Relaxed structures from a DFT study of perovskite SrTiO3 with 2 Na for Sr and 1 O vacancy in 4 formula units; lowest arrangement found, stress-free

They can include metastable forms, forms that only their symmetry keeps from distorting, and reference structures, such as a clean host or a free molecule. Many lattices were held, and may come from another functional. Learned potentials proposed many of the starting structures, and made any amorphous part.

A crystal, started in the perovskite structure (Na2Sr2Ti4O11), loosely relaxed in PBEsol with the lattice free:
{"group": "Pm", "cell": {"a": 5.522, "b": 7.608, "c": 5.525, "beta": 92.26}, "sites": [["Na", "2c", 0.9886, 0.2092, 0.0044], ["O", "1a", 0.2663, 0, 0.751], ["O", "1a", 0.2696, 0, 0.2532], ["O", "1a", 0.7555, 0, 0.7473], ["O", "1a", 0.7642, 0, 0.2568], ["O", "1b", 0.166, 0.5, 0.1657], ["O", "1b", 0.3217, 0.5, 0.6907], ["O", "1b", 0.6887, 0.5, 0.321], ["O", "2c", 0.5374, 0.2613, 0.9912], ["O", "2c", 0.9945, 0.2624, 0.5345], ["Sr", "2c", 0.5032, 0.2348, 0.5102], ["Ti", "1a", 0.4982, 0, 0.0135], ["Ti", "1a", 0.9904, 0, 0.523], ["Ti", "1b", 0.4458, 0.5, 0.9994], ["Ti", "1b", 0.998, 0.5, 0.4448]]}

A crystal, started in the perovskite structure (Na2Sr2Ti4O11), loosely relaxed in PBEsol with the lattice free:
{"group": "Cm", "cell": {"a": 7.932, "b": 7.507, "c": 7.889, "beta": 92.19}, "sites": [["Na", "4b", 0.2351, 0.2561, 0.0237], ["O", "2a", 0.0274, 0.5, 0.5079], ["O", "2a", 0.2343, 0, 0.259], ["O", "2a", 0.2399, 0.5, 0.2366], ["O", "2a", 0.2716, 0, 0.6959], ["O", "2a", 0.4321, 0.5, 0.5627], ["O", "2a", 0.4645, 0, 0.9998], ["O", "2a", 0.4646, 0.5, 0.9797], ["O", "4b", 0.0803, 0.2651, 0.7662], ["O", "4b", 0.4875, 0.2553, 0.2652], ["Sr", "4b", 0.2389, 0.2538, 0.4737], ["Ti", "2a", 0.0493, 0, 0.7565], ["Ti", "2a", 0.4735, 0.5, 0.2107], ["Ti", "2a", 0.4752, 0, 0.2263], ["Ti", "2a", 0.4992, 0, 0.7401]]}

A crystal, started in the perovskite structure (Na2Sr2Ti4O11), relaxed in PBEsol with the lattice free:
{"group": "Cm", "cell": {"a": 8.067, "b": 7.452, "c": 7.85, "beta": 92.7}, "sites": [["Na", "4b", 0.2614, 0.246, 0.521], ["O", "2a", 0.0282, 0, 0.0118], ["O", "2a", 0.2191, 0.5, 0.7616], ["O", "2a", 0.2286, 0, 0.7347], ["O", "2a", 0.2743, 0.5, 0.1966], ["O", "2a", 0.4341, 0, 0.0697], ["O", "2a", 0.4545, 0.5, 0.5019], ["O", "2a", 0.468, 0, 0.4826], ["O", "4b", 0.0869, 0.2331, 0.2737], ["O", "4b", 0.4746, 0.2452, 0.7712], ["Sr", "4b", 0.2404, 0.2458, 0.9771], ["Ti", "2a", 0.0005, 0, 0.2454], ["Ti", "2a", 0.0557, 0.5, 0.2614], ["Ti", "2a", 0.4941, 0, 0.7147], ["Ti", "2a", 0.4995, 0.5, 0.7283]]}

A crystal, started in the perovskite structure (Na2Sr2Ti4O11), relaxed in r2SCAN+rVV10 with the lattice free:
{"group": "Cm", "cell": {"a": 8.054, "b": 7.46, "c": 7.838, "beta": 92.95}, "sites": [["Na", "4b", 0.2616, 0.2462, 0.5235], ["O", "2a", 0.0271, 0, 0.0121], ["O", "2a", 0.2188, 0.5, 0.7587], ["O", "2a", 0.2279, 0, 0.7335], ["O", "2a", 0.2749, 0.5, 0.1975], ["O", "2a", 0.438, 0, 0.0676], ["O", "2a", 0.4512, 0.5, 0.5013], ["O", "2a", 0.463, 0, 0.4804], ["O", "4b", 0.089, 0.2324, 0.2758], ["O", "4b", 0.4744, 0.245, 0.7688], ["Sr", "4b", 0.2414, 0.2466, 0.9779], ["Ti", "2a", 0.0015, 0, 0.2479], ["Ti", "2a", 0.0566, 0.5, 0.2624], ["Ti", "2a", 0.493, 0, 0.7132], ["Ti", "2a", 0.4985, 0.5, 0.7279]]}

A crystal, started in the perovskite structure (Na2Sr2Ti4O11), relaxed in LDA with the lattice free:
{"group": "Cm", "cell": {"a": 7.933, "b": 7.418, "c": 7.72, "beta": 92.86}, "sites": [["Na", "4b", 0.2605, 0.2466, 0.5235], ["O", "2a", 0.0288, 0, 0.0104], ["O", "2a", 0.2215, 0.5, 0.7616], ["O", "2a", 0.2301, 0, 0.7351], ["O", "2a", 0.275, 0.5, 0.1954], ["O", "2a", 0.4379, 0, 0.0616], ["O", "2a", 0.4523, 0.5, 0.5001], ["O", "2a", 0.463, 0, 0.4816], ["O", "4b", 0.0878, 0.2344, 0.274], ["O", "4b", 0.4757, 0.2457, 0.7703], ["Sr", "4b", 0.2409, 0.2465, 0.9779], ["Ti", "2a", 0.0021, 0, 0.2489], ["Ti", "2a", 0.0552, 0.5, 0.2606], ["Ti", "2a", 0.491, 0, 0.7168], ["Ti", "2a", 0.4968, 0.5, 0.7313]]}
